Relaxed structures from a DFT study of C at the coincidence interface of Ru(0001) with O-terminated α-quartz SiO2(0001)

They can include metastable forms and reference structures, such as a clean host or a free molecule. Learned potentials proposed many of the starting structures, and made any amorphous part.

A periodic cell (CO48Ru91Si20), relaxed in r2SCAN with the first 25 atoms held:
160
Lattice="9.4652 2.342 0 -6.7608 7.0261 0 0.3336 -0.0335 25.4261" pbc="T T T"
Si 2.09 1.326 21.896
Si 6.592 3.058 21.914
Si 3.557 6.033 21.892
Si -1.089 5.077 21.99
O 6.552 4.449 22.728
O 3.452 4.636 22.679
O 1.813 2.608 22.83
O -4.709 7.048 22.891
O 6.249 1.89 23.028
O -1.665 6.231 23.013
O 3.222 7.204 22.991
O -0.812 3.856 23.058
Ru -3.401 7.061 24.588
Ru -0.599 7.055 24.646
Ru 7.449 2.318 24.739
Ru -0.624 2.4 24.715
Ru 2.076 2.408 24.726
Ru 4.856 2.367 24.683
Ru -1.95 4.682 24.677
Ru 0.694 4.678 24.705
Ru 3.458 4.68 24.659
Ru 6.185 4.686 24.655
Ru 2.101 7.044 24.679
Ru -5.979 7.071 24.673
Ru 4.692 7.06 24.674
Ru 1.765 0.834 1.286
Ru -2.317 3.179 1.299
Ru 0.403 3.176 1.322
Ru 3.117 3.181 1.297
Ru 5.807 3.203 1.314
Ru 8.524 3.176 1.294
Ru -3.661 5.537 1.261
Ru -0.961 5.541 1.283
Ru 1.754 5.518 1.275
Ru 4.462 5.524 1.278
Ru -2.3 7.86 1.274
Ru 0.401 7.863 1.325
Ru 3.088 7.871 1.307
Ru -0.951 2.403 3.44
Ru 1.767 2.406 3.431
Ru 4.454 2.405 3.429
Ru 7.17 2.413 3.437
Ru 3.109 4.746 3.441
Ru -2.314 4.752 3.413
Ru 0.41 4.754 3.418
Ru 5.801 4.756 3.427
Ru -6.355 7.097 3.43
Ru -3.648 7.09 3.419
Ru -0.952 7.093 3.427
Ru 1.756 7.08 3.429
Ru 4.461 7.087 3.419
Ru 1.763 0.841 5.572
Ru -2.299 3.191 5.557
Ru 0.409 3.189 5.573
Ru 3.115 3.189 5.562
Ru 5.814 3.187 5.582
Ru 8.523 3.184 5.56
Ru -3.654 5.531 5.559
Ru -0.949 5.531 5.559
Ru 1.758 5.526 5.574
Ru 4.462 5.534 5.575
Ru -2.298 7.87 5.564
Ru 0.404 7.869 5.559
Ru 3.11 7.869 5.578
Ru 0.422 0.071 7.7
Ru -0.943 2.411 7.694
Ru 1.765 2.405 7.693
Ru 4.473 2.406 7.703
Ru 7.168 2.408 7.692
Ru 5.815 4.744 7.681
Ru -2.285 4.753 7.698
Ru 0.398 4.753 7.681
Ru 3.122 4.75 7.715
Ru -3.643 7.087 7.689
Ru -0.949 7.09 7.702
Ru 1.754 7.096 7.702
Ru 4.47 7.085 7.703
Ru 1.822 0.834 9.845
Ru -2.3 3.178 9.805
Ru 0.411 3.183 9.805
Ru 3.134 3.197 9.839
Ru 8.527 3.199 9.797
Ru -3.641 5.537 9.842
Ru 1.766 5.524 9.809
Ru -2.311 7.849 9.836
Ru 0.38 7.874 9.831
Ru 3.111 7.853 9.799
Ru 5.821 3.192 9.859
Ru 4.46 5.507 9.861
Ru -0.955 5.554 9.861
Ru 0.385 0.046 11.791
Ru -0.902 2.423 11.845
Ru 0.438 4.727 11.814
Ru 1.715 7.114 11.831
Ru 4.441 7.135 11.846
Ru 4.588 2.343 11.906
Ru 1.711 2.375 11.904
Ru 7.263 2.45 11.877
Ru -2.302 4.651 11.868
Ru 5.85 4.813 11.901
Ru 3.061 4.865 12.001
Ru -3.656 6.989 12.019
Ru -0.885 7.088 12.027
C 3.238 3.195 13.012
O 8.87 2.196 13.555
O -3.028 3.599 13.598
O 1.498 4.822 13.581
O -2.281 7.96 13.553
O -4.58 5.698 13.687
O 0.374 7.116 13.682
O -0.621 2.442 13.807
O 3.249 3.081 14.324
Si -0.328 1.074 14.605
Si -3.81 4.6 14.623
Si 0.937 5.926 14.638
Si 4.332 1.917 14.854
O 1.191 1.18 15.163
O 5.701 2.656 15.225
O -0.132 5.183 15.578
O -2.731 5.339 15.57
O 4.677 6.077 15.578
O 2.116 6.51 15.567
O 8.225 3.057 15.893
O 3.622 1.278 16.133
Si 6.781 2.636 16.44
Si 2.041 1.185 16.528
Si -1.444 4.993 16.481
Si 3.345 6.005 16.482
O 3.102 4.488 16.984
O -1.531 3.49 17.064
O -0.022 8.175 17.059
O -4.931 6.822 17.273
O 1.643 2.41 17.508
O 6.415 3.713 17.582
O -1.392 6.014 17.726
O 3.432 6.905 17.814
Si -2.229 2.608 18.231
Si 2.332 3.712 18.179
Si -0.731 7.373 18.276
Si 3.898 8.301 18.464
O 4.852 1.209 18.931
O 1.22 4.652 18.887
O 6.127 5.826 18.995
O 2.602 9.027 19.087
O -1.105 2.086 19.266
O 3.36 3.299 19.338
O 0.397 7.067 19.385
O -4.405 5.78 19.576
Si 1.16 5.805 20.029
Si -0.425 0.878 20.098
Si 4.319 2.23 20.05
Si -3.567 4.54 20.185
O 2.627 6.189 20.569
O 0.975 1.346 20.729
O 5.545 3.04 20.697
O -2.118 4.936 20.769
O 3.541 1.394 21.185
O 8.055 2.747 21.286
O 0.351 5.361 21.349
O 5.065 6.271 21.398

A periodic cell (CO48Ru91Si20), relaxed in r2SCAN with the first 25 atoms held:
160
Lattice="9.4652 2.342 0 -6.7608 7.0261 0 0.3336 -0.0335 25.4261" pbc="T T T"
Si 2.09 1.326 21.896
Si 6.592 3.058 21.914
Si 3.557 6.033 21.892
Si -1.089 5.077 21.99
O 6.552 4.449 22.728
O 3.452 4.636 22.679
O 1.813 2.608 22.83
O -4.709 7.048 22.891
O 6.249 1.89 23.028
O -1.665 6.231 23.013
O 3.222 7.204 22.991
O -0.812 3.856 23.058
Ru -3.401 7.061 24.588
Ru -0.599 7.055 24.646
Ru 7.449 2.318 24.739
Ru -0.624 2.4 24.715
Ru 2.076 2.408 24.726
Ru 4.856 2.367 24.683
Ru -1.95 4.682 24.677
Ru 0.694 4.678 24.705
Ru 3.458 4.68 24.659
Ru 6.185 4.686 24.655
Ru 2.101 7.044 24.679
Ru -5.979 7.071 24.673
Ru 4.692 7.06 24.674
Ru 1.774 0.828 1.283
Ru -2.308 3.173 1.298
Ru 0.412 3.172 1.321
Ru 3.125 3.176 1.301
Ru 5.817 3.198 1.313
Ru 8.532 3.172 1.292
Ru -3.651 5.534 1.258
Ru -0.95 5.537 1.283
Ru 1.762 5.515 1.275
Ru 4.471 5.521 1.275
Ru -2.29 7.854 1.273
Ru 0.411 7.859 1.324
Ru 3.098 7.867 1.306
Ru -0.929 2.392 3.438
Ru 1.787 2.394 3.425
Ru 4.477 2.391 3.419
Ru 7.193 2.404 3.436
Ru -2.292 4.741 3.41
Ru 0.431 4.742 3.419
Ru 3.132 4.737 3.432
Ru 5.822 4.747 3.425
Ru -6.334 7.085 3.427
Ru -3.626 7.08 3.421
Ru -0.929 7.079 3.421
Ru 1.776 7.071 3.424
Ru 4.484 7.078 3.415
Ru 1.801 0.824 5.56
Ru -2.263 3.172 5.554
Ru 0.446 3.172 5.562
Ru 3.149 3.17 5.565
Ru 5.852 3.171 5.565
Ru 8.56 3.166 5.559
Ru -3.615 5.516 5.553
Ru -0.91 5.511 5.561
Ru 1.795 5.51 5.561
Ru 4.5 5.514 5.556
Ru -2.264 7.85 5.555
Ru 0.442 7.852 5.556
Ru 3.149 7.85 5.572
Ru -0.892 2.385 7.691
Ru 1.812 2.373 7.689
Ru 4.529 2.376 7.693
Ru 7.218 2.384 7.694
Ru -2.236 4.726 7.695
Ru 0.453 4.723 7.694
Ru 3.172 4.73 7.697
Ru 5.874 4.714 7.683
Ru -6.295 7.073 7.694
Ru -3.589 7.065 7.7
Ru -0.898 7.063 7.69
Ru 1.805 7.07 7.69
Ru 4.52 7.072 7.693
Ru 1.853 0.796 9.815
Ru -2.234 3.149 9.812
Ru 0.473 3.139 9.811
Ru 3.18 3.168 9.812
Ru 5.882 3.163 9.849
Ru 8.584 3.171 9.814
Ru -3.576 5.513 9.837
Ru -0.902 5.52 9.845
Ru 1.843 5.503 9.811
Ru 4.542 5.504 9.783
Ru -2.249 7.823 9.835
Ru 0.45 7.845 9.825
Ru 3.17 7.829 9.807
Ru 4.523 2.334 11.83
Ru 0.492 4.69 11.8
Ru -6.334 7.045 11.809
Ru 4.498 7.102 11.837
Ru -0.868 2.381 11.87
Ru 1.864 2.443 11.872
Ru 7.318 2.389 11.87
Ru -2.258 4.634 11.867
Ru 3.189 4.703 11.874
Ru 5.871 4.77 11.889
Ru -0.834 7.041 11.911
Ru 1.777 7.054 11.854
Ru -3.594 7.043 12.09
C 2.328 3.72 13.498
O 4.264 1.242 13.575
O -3.05 3.64 13.568
O 2.114 9.14 13.566
O -4.55 5.747 13.679
O 0.391 6.835 13.655
O -0.848 2.344 13.829
O 1.177 4.363 13.917
Si -0.421 1.012 14.621
O 3.097 3.443 14.558
Si -3.777 4.65 14.618
Si 0.904 5.797 14.768
Si 4.153 2.198 14.873
O 1.076 1.243 15.207
O 5.578 2.82 15.273
O -2.676 5.392 15.539
O 2.227 6.349 15.467
O 4.768 6.122 15.629
O 8.141 2.947 15.898
O -0.107 5.275 15.873
O 3.525 1.421 16.124
Si 1.965 1.281 16.549
Si 6.676 2.623 16.455
Si 3.421 5.995 16.499
Si -1.515 5.02 16.594
O -0.182 8.132 17.008
O -1.618 3.488 17.089
O 3.221 4.517 17.114
O -4.93 6.92 17.317
O 1.579 2.518 17.521
O 6.411 3.662 17.659
O 3.396 6.991 17.758
O -1.557 6.011 17.864
Si 2.319 3.769 18.234
Si -2.268 2.592 18.272
Si -0.832 7.388 18.297
Si 3.887 8.35 18.462
O 4.782 1.283 18.921
O 1.203 4.751 18.867
O 6.078 5.809 19.02
O 2.58 9.053 19.089
O -1.116 2.119 19.302
O 0.333 7.125 19.389
O 3.261 3.32 19.452
O -4.424 5.781 19.574
Si 1.136 5.879 20.031
Si -0.431 0.896 20.11
Si 4.285 2.261 20.087
Si -3.58 4.55 20.193
O 2.613 6.235 20.575
O 0.981 1.35 20.724
O 5.536 3.055 20.703
O -2.124 4.934 20.771
O 3.555 1.381 21.218
O 8.056 2.748 21.293
O 0.342 5.392 21.346
O 5.063 6.282 21.411

A periodic cell (CO48Ru91Si20), relaxed in r2SCAN with the first 25 atoms held:
160
Lattice="9.4652 2.342 0 -6.7608 7.0261 0 0.3336 -0.0335 25.4261" pbc="T T T"
Si 2.09 1.326 21.896
Si 6.592 3.058 21.914
Si 3.557 6.033 21.892
Si -1.089 5.077 21.99
O 6.552 4.449 22.728
O 3.452 4.636 22.679
O 1.813 2.608 22.83
O -4.709 7.048 22.891
O 6.249 1.89 23.028
O -1.665 6.231 23.013
O 3.222 7.204 22.991
O -0.812 3.856 23.058
Ru -3.401 7.061 24.588
Ru -0.599 7.055 24.646
Ru 7.449 2.318 24.739
Ru -0.624 2.4 24.715
Ru 2.076 2.408 24.726
Ru 4.856 2.367 24.683
Ru -1.95 4.682 24.677
Ru 0.694 4.678 24.705
Ru 3.458 4.68 24.659
Ru 6.185 4.686 24.655
Ru 2.101 7.044 24.679
Ru -5.979 7.071 24.673
Ru 4.692 7.06 24.674
Ru 1.76 0.833 1.283
Ru -2.322 3.177 1.299
Ru 0.399 3.173 1.323
Ru 3.113 3.178 1.303
Ru 5.804 3.199 1.316
Ru 8.52 3.174 1.297
Ru -3.663 5.538 1.259
Ru -0.965 5.54 1.284
Ru 1.75 5.517 1.278
Ru 4.459 5.524 1.278
Ru -2.305 7.855 1.275
Ru 0.397 7.861 1.324
Ru 3.085 7.87 1.31
Ru -0.963 2.399 3.443
Ru 1.759 2.399 3.433
Ru 4.446 2.398 3.426
Ru 7.162 2.406 3.443
Ru -2.321 4.75 3.42
Ru 0.4 4.749 3.421
Ru 3.101 4.744 3.437
Ru 5.793 4.753 3.429
Ru -6.362 7.094 3.432
Ru -3.656 7.084 3.435
Ru -0.962 7.086 3.432
Ru 1.746 7.076 3.432
Ru 4.455 7.083 3.421
Ru 1.751 0.836 5.572
Ru -2.315 3.181 5.564
Ru 0.394 3.18 5.573
Ru 3.099 3.181 5.576
Ru 5.801 3.181 5.578
Ru 8.508 3.177 5.566
Ru -3.666 5.522 5.569
Ru -0.959 5.521 5.576
Ru 1.745 5.518 5.579
Ru 4.449 5.521 5.574
Ru -2.312 7.864 5.577
Ru 0.393 7.861 5.561
Ru 3.099 7.861 5.585
Ru -0.965 2.395 7.698
Ru 1.745 2.39 7.703
Ru 4.449 2.403 7.684
Ru 7.148 2.401 7.704
Ru -2.303 4.737 7.705
Ru 0.387 4.74 7.686
Ru 3.106 4.735 7.726
Ru 5.799 4.726 7.707
Ru -6.361 7.086 7.692
Ru -3.664 7.085 7.709
Ru -0.965 7.092 7.703
Ru 1.742 7.09 7.705
Ru 4.439 7.068 7.678
Ru -2.319 3.148 9.824
Ru 0.371 3.173 9.818
Ru 8.504 3.185 9.812
Ru -3.704 5.494 9.806
Ru -0.931 5.528 9.846
Ru 1.747 5.51 9.826
Ru 3.12 7.843 9.813
Ru 0.388 7.871 9.831
Ru 1.772 0.835 9.855
Ru 5.781 3.145 9.895
Ru 3.119 3.169 9.863
Ru 4.441 5.516 9.868
Ru -2.32 7.892 9.892
C -2.386 6.4 11.226
Ru 0.454 4.688 11.828
Ru -6.42 7.049 11.809
Ru 1.724 7.081 11.829
Ru -0.934 2.393 11.871
Ru 1.722 2.403 11.861
Ru 7.252 2.426 11.89
Ru 3.022 4.724 11.927
Ru 5.806 4.766 11.895
Ru 4.387 7.107 11.894
Ru 4.428 2.524 12.001
Ru -2.317 4.595 11.972
Ru -0.786 7.125 12.137
Ru -3.861 7.02 12.347
O -2.214 8.061 13.503
O 8.911 2.17 13.602
O -3.064 3.562 13.602
O 1.514 4.513 13.594
O 0.548 6.949 13.691
O -0.763 2.402 13.842
O 3.946 3.426 13.818
O -4.605 5.666 13.796
Si -0.292 1.075 14.622
Si 1.105 5.724 14.618
Si 4.503 2.206 14.711
Si -3.702 4.609 14.676
O 1.261 1.291 15.061
O 5.983 2.587 15.198
O -2.52 5.396 15.443
O 2.366 6.332 15.404
O 0.065 5.144 15.696
O 4.923 6.113 15.76
O 3.649 1.651 15.956
O 8.423 3.023 16.005
Si 2.118 1.373 16.427
Si 6.946 2.616 16.491
Si -1.329 5.027 16.482
Si 3.499 6.038 16.506
O -1.516 3.538 17.07
O 3.283 4.572 17.133
O -4.762 7.02 17.242
O 0.114 8.178 17.152
O 1.646 2.572 17.41
O 6.501 3.723 17.58
O -1.363 6.07 17.708
O 3.436 7.113 17.696
Si -2.215 2.658 18.234
Si 2.356 3.79 18.203
Si -0.714 7.415 18.309
Si -5.49 6.125 18.377
O 4.839 1.276 18.882
O 1.227 4.752 18.851
O 6.106 5.861 18.967
O 2.659 9.17 18.998
O -1.104 2.186 19.31
O 3.268 3.28 19.418
O -4.38 5.839 19.525
O 0.331 7.108 19.498
Si -0.424 0.939 20.083
Si 4.298 2.232 20.061
Si 1.147 5.839 20.054
Si -3.576 4.584 20.159
O 2.62 6.212 20.576
O 0.968 1.376 20.745
O 5.519 3.044 20.715
O -2.123 4.955 20.765
O 3.545 1.355 21.185
O 8.041 2.752 21.239
O 0.363 5.32 21.36
O 5.051 6.307 21.367

A periodic cell (CO48Ru91Si20), relaxed in r2SCAN with the first 25 atoms held:
160
Lattice="9.4652 2.342 0 -6.7608 7.0261 0 0.3336 -0.0335 25.4261" pbc="T T T"
Si 2.09 1.326 21.896
Si 6.592 3.058 21.914
Si 3.557 6.033 21.892
Si -1.089 5.077 21.99
O 6.552 4.449 22.728
O 3.452 4.636 22.679
O 1.813 2.608 22.83
O -4.709 7.048 22.891
O 6.249 1.89 23.028
O -1.665 6.231 23.013
O 3.222 7.204 22.991
O -0.812 3.856 23.058
Ru -3.401 7.061 24.588
Ru -0.599 7.055 24.646
Ru 7.449 2.318 24.739
Ru -0.624 2.4 24.715
Ru 2.076 2.408 24.726
Ru 4.856 2.367 24.683
Ru -1.95 4.682 24.677
Ru 0.694 4.678 24.705
Ru 3.458 4.68 24.659
Ru 6.185 4.686 24.655
Ru 2.101 7.044 24.679
Ru -5.979 7.071 24.673
Ru 4.692 7.06 24.674
Ru 1.765 0.84 1.287
Ru -2.317 3.184 1.3
Ru 0.403 3.182 1.324
Ru 3.117 3.186 1.3
Ru 5.808 3.208 1.314
Ru 8.523 3.181 1.292
Ru -3.66 5.545 1.26
Ru -0.96 5.547 1.279
Ru 1.753 5.526 1.278
Ru 4.463 5.531 1.278
Ru -2.298 7.865 1.274
Ru 0.4 7.868 1.323
Ru 3.088 7.879 1.306
Ru 0.406 0.085 3.433
Ru -0.951 2.416 3.441
Ru 1.768 2.419 3.428
Ru 4.457 2.416 3.427
Ru 7.169 2.426 3.443
Ru -2.313 4.767 3.417
Ru 0.407 4.768 3.421
Ru 3.109 4.762 3.435
Ru 5.802 4.769 3.429
Ru -3.646 7.102 3.422
Ru -0.952 7.106 3.435
Ru 1.754 7.095 3.428
Ru 4.464 7.101 3.423
Ru 1.765 0.865 5.573
Ru -2.299 3.212 5.567
Ru 0.409 3.209 5.569
Ru 3.114 3.21 5.564
Ru 5.812 3.211 5.584
Ru 8.525 3.207 5.56
Ru 1.758 5.546 5.573
Ru -3.651 5.553 5.572
Ru -0.948 5.551 5.567
Ru 4.464 5.557 5.57
Ru -2.299 7.891 5.575
Ru 0.406 7.891 5.563
Ru 3.119 7.895 5.58
Ru 0.429 0.11 7.704
Ru -0.94 2.439 7.698
Ru 1.762 2.433 7.699
Ru 4.467 2.434 7.705
Ru 7.171 2.444 7.687
Ru -2.286 4.779 7.705
Ru 0.399 4.777 7.695
Ru 3.116 4.783 7.707
Ru 5.812 4.774 7.682
Ru -3.644 7.115 7.693
Ru -0.952 7.117 7.7
Ru 1.766 7.116 7.659
Ru 4.474 7.116 7.716
Ru -2.313 3.199 9.825
Ru 0.398 3.2 9.825
Ru 3.096 3.243 9.823
Ru 8.535 3.239 9.812
Ru 1.759 5.585 9.814
Ru 0.451 7.877 9.776
Ru 3.098 7.891 9.803
Ru 1.829 0.86 9.879
Ru 5.829 3.255 9.85
Ru 4.465 5.535 9.855
Ru -3.637 5.59 9.865
Ru -0.958 5.578 9.873
Ru -2.339 7.868 9.877
C 5.824 1.588 11.169
Ru 0.397 0.068 11.806
Ru 0.46 4.743 11.817
Ru 4.421 7.153 11.842
Ru -0.931 2.456 11.87
Ru 1.768 2.471 11.866
Ru -2.32 4.688 11.874
Ru 3.021 4.83 11.886
Ru 5.822 4.858 11.928
Ru 1.733 7.107 11.865
Ru 7.343 2.501 12.009
Ru 4.331 2.573 11.967
Ru -3.689 6.974 12.177
Ru -0.924 6.997 12.269
O 8.815 2.256 13.552
O -3.072 3.656 13.593
O 1.583 4.595 13.602
O 3.45 2.664 13.743
O -4.668 5.701 13.725
O 0.535 6.968 13.691
O -0.785 2.486 13.832
O -2.271 7.325 13.808
Si -0.425 1.137 14.627
Si -3.887 4.591 14.65
Si 0.965 5.698 14.637
Si 4.296 1.675 14.712
O 5.676 2.424 15.127
O 1.086 1.276 15.169
O -0.255 5.053 15.456
O 4.589 5.987 15.505
O -2.859 5.262 15.689
O 2.027 6.314 15.671
O 8.138 3.039 15.885
O 3.516 1.324 16.075
Si 6.688 2.565 16.386
Si 1.965 1.199 16.514
Si -1.492 4.918 16.475
Si 3.334 5.891 16.507
O 3.146 4.378 17.029
O -1.556 3.42 17.072
O -0.02 8.146 17.089
O -5.037 6.809 17.209
O 6.289 3.686 17.487
O 1.593 2.371 17.566
O -1.346 5.955 17.698
O 3.476 6.833 17.802
Si 2.326 3.652 18.222
Si 7.188 4.843 18.194
Si -0.734 7.324 18.278
Si 3.923 8.245 18.432
O 4.831 1.143 18.936
O 1.23 4.631 18.902
O 6.136 5.712 19.042
O -1.135 1.914 19.174
O 2.652 8.903 19.167
O 3.338 3.24 19.391
O 0.383 7.036 19.402
O -4.31 5.738 19.47
Si 1.163 5.786 20.04
Si -0.413 0.803 20.097
Si 4.327 2.175 20.061
Si -3.541 4.498 20.165
O 2.631 6.174 20.569
O 0.973 1.34 20.723
O 5.559 2.998 20.685
O -2.096 4.904 20.758
O 3.555 1.356 21.213
O 8.065 2.74 21.31
O 0.362 5.353 21.37
O 5.059 6.308 21.395

A periodic cell (CO48Ru90Si20), relaxed in r2SCAN with the first 25 atoms held:
159
Lattice="9.4652 2.342 0 -6.7608 7.0261 0 0.3336 -0.0335 25.4261" pbc="T T T"
Si 2.09 1.326 21.896
Si 6.592 3.058 21.914
Si 3.557 6.033 21.892
Si -1.089 5.077 21.99
O 6.552 4.449 22.728
O 3.452 4.636 22.679
O 1.813 2.608 22.83
O -4.709 7.048 22.891
O 6.249 1.89 23.028
O -1.665 6.231 23.013
O 3.222 7.204 22.991
O -0.812 3.856 23.058
Ru -3.401 7.061 24.588
Ru -0.599 7.055 24.646
Ru 7.449 2.318 24.739
Ru -0.624 2.4 24.715
Ru 2.076 2.408 24.726
Ru 4.856 2.367 24.683
Ru -1.95 4.682 24.677
Ru 0.694 4.678 24.705
Ru 3.458 4.68 24.659
Ru 6.185 4.686 24.655
Ru 2.101 7.044 24.679
Ru -5.979 7.071 24.673
Ru 4.692 7.06 24.674
Ru 1.77 0.829 1.29
Ru -2.313 3.175 1.301
Ru 0.408 3.172 1.327
Ru 3.122 3.176 1.305
Ru 5.812 3.198 1.315
Ru 8.529 3.172 1.298
Ru -3.655 5.535 1.265
Ru -0.953 5.536 1.291
Ru 1.759 5.515 1.277
Ru 4.468 5.52 1.28
Ru -2.295 7.855 1.277
Ru 0.406 7.86 1.331
Ru 3.094 7.867 1.312
Ru 1.78 2.394 3.432
Ru 4.469 2.397 3.445
Ru 7.181 2.403 3.447
Ru -2.3 4.739 3.425
Ru 0.425 4.745 3.429
Ru 5.811 4.745 3.439
Ru -6.344 7.087 3.444
Ru -3.636 7.082 3.431
Ru -0.942 7.084 3.436
Ru 1.768 7.071 3.437
Ru 4.475 7.076 3.427
Ru -0.939 2.393 3.451
Ru 3.126 4.738 3.45
Ru 1.788 0.824 5.592
Ru -2.279 3.173 5.571
Ru 0.428 3.173 5.583
Ru 3.137 3.172 5.585
Ru 5.833 3.171 5.604
Ru 8.546 3.171 5.58
Ru -3.63 5.518 5.576
Ru -0.924 5.515 5.571
Ru 1.782 5.513 5.576
Ru 4.488 5.515 5.601
Ru -2.275 7.857 5.577
Ru 0.426 7.853 5.588
Ru 3.131 7.853 5.598
Ru -0.902 2.396 7.716
Ru 1.792 2.381 7.684
Ru 4.504 2.379 7.745
Ru 7.198 2.382 7.698
Ru -2.25 4.728 7.711
Ru 0.435 4.73 7.699
Ru 3.155 4.733 7.727
Ru 5.847 4.722 7.72
Ru -6.305 7.073 7.73
Ru -3.6 7.068 7.725
Ru -0.919 7.074 7.715
Ru 1.781 7.073 7.721
Ru 4.505 7.067 7.697
Ru 0.481 3.149 9.839
Ru -2.228 3.154 9.836
Ru 8.552 3.176 9.815
Ru 1.795 5.503 9.827
Ru 3.151 7.805 9.816
Ru 1.861 0.822 9.865
Ru 3.14 3.14 9.86
Ru 5.869 3.112 9.914
Ru -3.61 5.5 9.863
Ru -0.904 5.529 9.867
Ru 4.491 5.51 9.906
Ru -2.272 7.833 9.884
Ru 0.408 7.85 9.872
C 4.533 3.908 11.199
Ru -6.334 7.038 11.79
Ru 1.842 2.311 11.936
Ru -0.804 2.387 11.868
Ru 7.384 2.394 11.912
Ru -2.228 4.654 11.869
Ru 0.481 4.719 11.852
Ru 1.768 7.058 11.86
Ru 4.487 7.151 11.88
Ru -3.647 6.958 12.018
Ru -0.821 7.02 12.03
Ru 6.006 4.805 12.07
Ru 3.062 4.663 12.218
O -2.254 7.754 13.34
O 3.195 2.911 13.427
O 8.847 2.137 13.533
O -2.892 3.689 13.64
O 1.5 4.782 13.661
O -4.555 5.724 13.695
O 0.384 7.094 13.706
O -0.64 2.399 13.821
Si 4.189 1.99 14.351
Si -0.443 1.012 14.61
Si -3.789 4.632 14.632
Si 0.911 5.91 14.686
O 5.533 2.731 14.912
O 1.014 1.017 15.266
O 4.642 6.034 15.439
O -0.193 5.17 15.587
O 2.068 6.51 15.633
O 3.476 1.506 15.718
O -2.802 5.37 15.665
O 7.991 3.02 15.789
Si 6.5 2.653 16.239
Si 2.049 1.3 16.445
Si -1.486 4.974 16.518
Si 3.386 6.069 16.453
O -0.311 8.192 16.88
O -1.604 3.45 17.038
O 3.189 4.598 17.067
O 1.634 2.574 17.354
O 6.215 3.732 17.422
O -4.647 7.064 17.423
O 3.63 7.09 17.659
O -1.393 5.962 17.785
Si 2.343 3.774 18.168
Si 7.132 4.866 18.152
Si -0.768 7.385 18.211
Si -5.393 6.075 18.442
O 1.222 4.686 18.895
O 4.846 1.19 18.951
O 6.086 5.747 18.999
O -1.196 1.943 19.148
O 2.722 9.027 19.077
O 0.467 7.136 19.234
O 3.319 3.257 19.331
O -4.303 5.772 19.592
Si 1.154 5.88 19.993
Si -0.426 0.854 20.067
Si 4.307 2.222 20.051
Si -3.547 4.48 20.182
O 2.625 6.214 20.566
O 0.94 1.383 20.745
O 5.523 3.043 20.709
O -2.093 4.829 20.774
O 3.536 1.382 21.189
O 8.042 2.729 21.256
O 0.307 5.486 21.312
O 5.063 6.257 21.401
